Relaxed structures: P63/mmc Re(10-10) on P-4m2 InGaP2(001) [zincblende (100)]

8 cells of Re(10-10) on 6 of InGaP2(001), with [1-210] along [110]; the film is strained by +2.4% and −5.0% in the plane and +1.4% along its normal. The learned potential PET-MAD placed the film on the substrate, for up to three pairs of terminations. DFT then relaxed up to 6 Å on each side of the interface, with the rest of the substrate held and the rest of the film rigid, and the same atoms of each slab alone.

The strained slab of P63/mmc Re(10-10) alone (Re80), relaxed in r2SCAN+rVV10:
80
Lattice="3.9847 3.9847 0 -11.954 11.954 0 0 0 24" pbc="T T F"
Re -1.093 1.357 6.913
Re 0.899 3.349 6.913
Re -4.082 4.346 6.913
Re -2.09 6.338 6.913
Re -7.071 7.334 6.913
Re -5.078 9.327 6.913
Re -10.059 10.323 6.913
Re -8.067 12.315 6.913
Re -1.591 3.849 7.599
Re 0.402 5.841 7.599
Re -4.579 6.837 7.599
Re -2.587 8.829 7.599
Re -7.568 9.825 7.599
Re -5.575 11.818 7.599
Re -10.556 12.814 7.599
Re -8.564 14.806 7.599
Re -0.097 2.353 9.207
Re 1.895 4.346 9.207
Re -3.086 5.342 9.207
Re -1.094 7.334 9.207
Re -6.074 8.33 9.207
Re -4.082 10.323 9.207
Re -9.063 11.319 9.207
Re -7.071 13.311 9.207
Re -2.587 2.852 9.986
Re -0.595 4.844 9.986
Re -5.576 5.84 9.986
Re -3.584 7.833 9.986
Re -8.565 8.829 9.986
Re -6.572 10.821 9.986
Re -11.553 11.817 9.986
Re -9.561 13.809 9.986
Re -1.094 1.357 11.624
Re 0.898 3.35 11.624
Re -4.082 4.346 11.624
Re -2.09 6.338 11.624
Re -7.071 7.334 11.624
Re -5.078 9.327 11.624
Re -10.059 10.323 11.624
Re -8.067 12.315 11.624
Re -1.591 3.848 12.392
Re 0.401 5.84 12.392
Re -4.58 6.836 12.392
Re -2.588 8.829 12.392
Re -7.568 9.825 12.392
Re -5.576 11.817 12.392
Re -10.557 12.813 12.392
Re -8.565 14.806 12.392
Re -0.099 2.353 14.017
Re 1.893 4.345 14.017
Re -3.088 5.341 14.017
Re -1.095 7.334 14.017
Re -6.076 8.33 14.017
Re -4.084 10.322 14.017
Re -9.065 11.318 14.017
Re -7.072 13.311 14.017
Re -2.587 2.852 14.843
Re -0.595 4.844 14.843
Re -5.575 5.84 14.843
Re -3.583 7.833 14.843
Re -8.564 8.829 14.843
Re -6.572 10.821 14.843
Re -11.552 11.818 14.843
Re -9.56 13.81 14.843
Re -1.092 1.359 16.44
Re 0.901 3.352 16.44
Re -4.08 4.348 16.44
Re -2.088 6.34 16.44
Re -7.069 7.336 16.44
Re -5.076 9.329 16.44
Re -10.057 10.325 16.44
Re -8.065 12.317 16.44
Re -1.592 3.848 17.108
Re 0.4 5.841 17.108
Re -4.581 6.837 17.108
Re -2.588 8.829 17.108
Re -7.569 9.825 17.108
Re -5.577 11.818 17.108
Re -10.558 12.814 17.108
Re -8.565 14.806 17.108

The interface (Ga24In24P48Re80), relaxed in r2SCAN+rVV10:
176
Lattice="3.9847 3.9847 0 -11.954 11.954 0 0 0 46.08" pbc="T T F"
In -0.005 0.008 6.749
In -3.99 3.993 6.749
In -7.974 7.977 6.749
P -0.003 2.363 7.085
P -0.003 5.621 7.086
P -3.988 6.348 7.085
P -3.988 9.605 7.086
P -7.972 10.333 7.085
P -7.972 13.59 7.086
Ga 1.988 1.993 8.477
Ga -1.997 5.978 8.477
Ga 1.987 5.978 8.476
Ga -5.981 9.963 8.477
Ga -1.998 9.963 8.476
Ga -5.983 13.947 8.476
P -2.006 3.985 9.809
P 2.007 3.985 9.809
P -5.991 7.969 9.809
P -1.978 7.97 9.809
P -9.975 11.954 9.809
P -5.963 11.954 9.809
In 0 0 11.356
In -3.985 3.985 11.356
In 0 3.985 11.356
In -7.969 7.969 11.356
In -3.985 7.969 11.356
In -7.969 11.954 11.356
P 0 1.992 12.904
P -3.985 5.977 12.904
P 0 5.977 12.904
P -7.969 9.962 12.904
P -3.985 9.962 12.904
P -7.969 13.946 12.904
Ga -1.992 1.992 14.211
Ga 1.992 1.992 14.211
Ga -5.977 5.977 14.211
Ga -1.992 5.977 14.211
Ga -9.962 9.962 14.211
Ga -5.977 9.962 14.211
P -1.992 3.985 15.517
P 1.992 3.985 15.517
P -5.977 7.969 15.517
P -1.992 7.969 15.517
P -9.962 11.954 15.517
P -5.977 11.954 15.517
In 0 0 17.065
In -3.985 3.985 17.065
In 0 3.985 17.065
In -7.969 7.969 17.065
In -3.985 7.969 17.065
In -7.969 11.954 17.065
P 0 1.992 18.613
P -3.985 5.977 18.613
P 0 5.977 18.613
P -7.969 9.962 18.613
P -3.985 9.962 18.613
P -7.969 13.946 18.613
Ga -1.992 1.992 19.92
Ga 1.992 1.992 19.92
Ga -5.977 5.977 19.92
Ga -1.992 5.977 19.92
Ga -9.962 9.962 19.92
Ga -5.977 9.962 19.92
P -1.992 3.985 21.226
P 1.992 3.985 21.226
P -5.977 7.969 21.226
P -1.992 7.969 21.226
P -9.962 11.954 21.226
P -5.977 11.954 21.226
In 0 0 22.774
In -3.985 3.985 22.774
In 0 3.985 22.774
In -7.969 7.969 22.774
In -3.985 7.969 22.774
In -7.969 11.954 22.774
P -0.126 1.978 24.227
P -3.856 9.977 24.219
P -7.921 9.98 24.341
P -8.002 13.926 24.341
P -3.998 5.992 24.455
P 0.021 5.961 24.457
Ga -5.832 10.095 25.471
Ga -10.093 13.799 25.462
Ga -9.952 9.956 25.652
Ga -1.929 2.201 25.793
Ga -1.988 5.972 25.806
Ga -2.053 9.753 25.774
P -10.364 11.923 26.912
P -5.53 11.977 26.912
In 0.99 3.469 27.21
In -4.927 8.48 27.213
P -2.016 4.098 27.318
P -1.957 7.865 27.294
In -7.948 11.946 27.353
P -0.96 1.118 27.874
P -2.974 10.819 27.874
Re -8.415 8.465 29.009
Re -7.475 15.423 29.009
Re -2.481 2.505 29.148
Re -0.514 4.554 29.139
Re -3.426 7.377 29.142
Re -1.461 9.422 29.144
Re -6.44 10.474 29.106
Re -9.452 13.415 29.109
Re 0.061 2.074 29.875
Re 2.036 3.976 29.899
Re -2.993 4.98 29.924
Re -0.951 6.949 29.93
Re -5.971 7.958 29.899
Re -3.999 9.862 29.876
Re -8.934 10.899 29.908
Re -6.961 12.987 29.908
Re -5.434 11.458 31.395
Re -10.458 12.427 31.396
Re -1.458 3.481 31.472
Re 0.541 5.467 31.545
Re -4.478 6.463 31.548
Re -2.481 8.452 31.471
Re -7.425 9.461 31.494
Re -8.467 14.425 31.498
Re -0.948 0.991 32.263
Re 1.019 2.971 32.299
Re -3.963 3.974 32.286
Re -1.97 5.964 32.272
Re -4.957 8.962 32.299
Re -9.938 9.951 32.276
Re -2.989 10.941 32.262
Re -7.946 11.943 32.264
Re -2.462 2.475 33.908
Re -0.472 4.478 33.913
Re -5.462 5.471 33.909
Re -3.467 7.454 33.912
Re -8.443 8.458 33.889
Re -6.46 10.451 33.887
Re -11.434 11.444 33.889
Re -9.432 13.435 33.889
Re 0.023 1.981 34.677
Re 2.016 3.974 34.677
Re -2.965 4.97 34.677
Re -0.973 6.962 34.677
Re -5.954 7.958 34.677
Re -3.961 9.951 34.677
Re -8.942 10.947 34.677
Re -6.95 12.939 34.677
Re -1.473 3.475 36.303
Re 0.519 5.467 36.303
Re -4.461 6.463 36.303
Re -2.469 8.456 36.303
Re -7.45 9.452 36.303
Re -5.457 11.444 36.303
Re -10.438 12.44 36.303
Re -8.446 14.433 36.303
Re -0.972 0.986 37.129
Re 1.02 2.978 37.129
Re -3.961 3.974 37.129
Re -1.968 5.966 37.129
Re -6.949 6.963 37.129
Re -4.957 8.955 37.129
Re -9.937 9.951 37.129
Re -7.945 11.943 37.129
Re -2.465 2.482 38.726
Re -0.473 4.474 38.726
Re -5.454 5.47 38.726
Re -3.462 7.462 38.726
Re -8.442 8.459 38.726
Re -6.45 10.451 38.726
Re -11.431 11.447 38.726
Re -9.439 13.439 38.726
Re 0.023 1.982 39.393
Re 2.015 3.974 39.393
Re -2.966 4.97 39.393
Re -0.974 6.963 39.393
Re -5.954 7.959 39.393
Re -3.962 9.951 39.393
Re -8.943 10.947 39.393
Re -6.95 12.94 39.393
